Relaxed surfaces of TlLiZnO3 (C2221)

Miller indices refer to the conventional cell with roughly a = 4.7 Å, b = 13.9 Å, c = 4.7 Å. A slab's termination, or an adsorbate's site, needn't be the most stable one. Unless it was free, the lattice is the bulk crystal's, which may come from another functional.

A (130) slab (8 Li, 24 O, 8 Tl and 8 Zn atoms), relaxed in r2SCAN+rVV10:
48
Lattice="4.7888 0 0 0 9.8099 0 0 0 26.0468" pbc="T T F"
O 2.029 8.534 7.336
Li 1.347 0.425 7.381
O 2.301 5.282 7.447
O 2.615 1.781 7.453
Zn 1.355 6.85 7.748
Tl 1.416 3.344 7.792
Tl 3.582 8.893 8.695
O 0.11 0.735 8.874
Zn 3.558 5.449 8.936
Li 3.663 2.194 9.048
O 4.707 7.018 9
O 4.677 3.873 9.163
O 2.246 5.69 10.454
Li 1.182 7.358 10.547
O 2.378 2.564 10.56
Tl 1.232 0.688 10.743
Zn 1.139 4.091 10.739
O 2.513 8.824 10.661
Tl 3.585 6.053 12.081
O 0.072 7.758 12.108
Zn 3.529 2.682 12.151
Li 3.593 9.258 12.242
O 4.764 4.224 12.281
O 4.67 1.095 12.359
O 2.275 2.885 13.688
Li 1.199 4.532 13.805
O 2.369 9.567 13.766
Zn 1.134 1.298 13.896
O 2.467 6.033 13.939
Tl 1.19 7.737 13.966
Tl 3.626 3.292 15.304
Zn 3.533 9.699 15.308
O 0.118 4.966 15.386
O 4.773 1.417 15.487
Li 3.577 6.432 15.5
O 4.64 8.101 15.592
O 2.283 0.107 16.884
Li 1.269 1.787 16.999
O 2.312 6.772 17.046
Zn 1.163 8.341 17.111
O 2.504 3.245 17.172
Tl 1.188 4.898 17.352
Tl 3.81 0.636 18.255
Zn 3.749 6.94 18.299
O 0.22 2.2 18.594
O 4.696 8.509 18.6
Li 3.742 3.555 18.666
O 4.424 5.256 18.711

A (130) slab (12 Li, 36 O, 12 Tl and 12 Zn atoms), relaxed in r2SCAN+rVV10 with the first 24 atoms held:
72
Lattice="4.7888 0 0 0 9.8099 0 0 0 32.548" pbc="T T F"
O 2.324 2.883 13.701
Li 1.197 4.483 13.793
O 2.465 9.572 13.835
Zn 1.197 1.282 13.854
Tl 1.197 7.826 13.858
O 2.394 6.041 13.975
O 0 4.834 15.322
Tl 3.592 3.049 15.439
Zn 3.592 9.593 15.443
O 0.07 1.304 15.463
Li 3.592 6.392 15.505
O 4.718 7.992 15.596
Li 1.197 1.568 17.043
O 2.324 9.778 16.952
Tl 1.197 4.911 17.109
O 2.465 6.657 17.085
Zn 1.197 8.177 17.105
O 2.394 3.127 17.226
O 0 1.919 18.572
Tl 3.592 0.135 18.69
Zn 3.592 6.679 18.694
O 0.07 8.199 18.713
Li 3.592 3.478 18.755
O 4.718 5.078 18.847
O 2.059 8.62 7.316
Li 1.36 0.501 7.351
O 2.619 1.862 7.423
O 2.345 5.372 7.434
Tl 1.438 3.445 7.731
Zn 1.384 6.936 7.714
Tl 3.597 8.935 8.709
O 0.106 0.804 8.832
Zn 3.583 5.52 8.95
Li 3.68 2.272 9.01
O 4.742 7.08 8.974
O 4.709 3.94 9.129
O 2.284 5.742 10.463
Li 1.189 7.388 10.538
O 2.431 2.622 10.557
Tl 1.253 0.777 10.669
Zn 1.172 4.145 10.696
O 2.5 8.88 10.662
O 0.027 7.747 12.067
Zn 3.57 2.682 12.17
O 0.021 4.219 12.248
Tl 3.572 5.998 12.169
Li 3.609 9.284 12.23
O 4.718 1.094 12.339
O 2.324 6.867 20.209
O 2.416 3.742 20.3
Li 1.214 8.486 20.317
Tl 1.178 1.963 20.379
Zn 1.175 5.278 20.378
O 2.421 0.214 20.481
Zn 3.566 3.816 21.852
Tl 3.647 7.184 21.879
O 0.106 8.891 21.886
Li 3.584 0.573 22.01
O 0.036 5.338 21.991
O 4.679 2.219 22.085
O 2.314 4.021 23.419
Li 1.286 5.689 23.538
O 2.348 0.881 23.574
Zn 1.189 2.441 23.598
O 2.501 7.156 23.716
Tl 1.202 8.836 23.839
Zn 3.778 1.025 24.834
Tl 3.833 4.516 24.817
O 4.739 2.588 25.114
O 0.225 6.098 25.125
Li 3.755 7.46 25.197
O 4.454 9.151 25.232
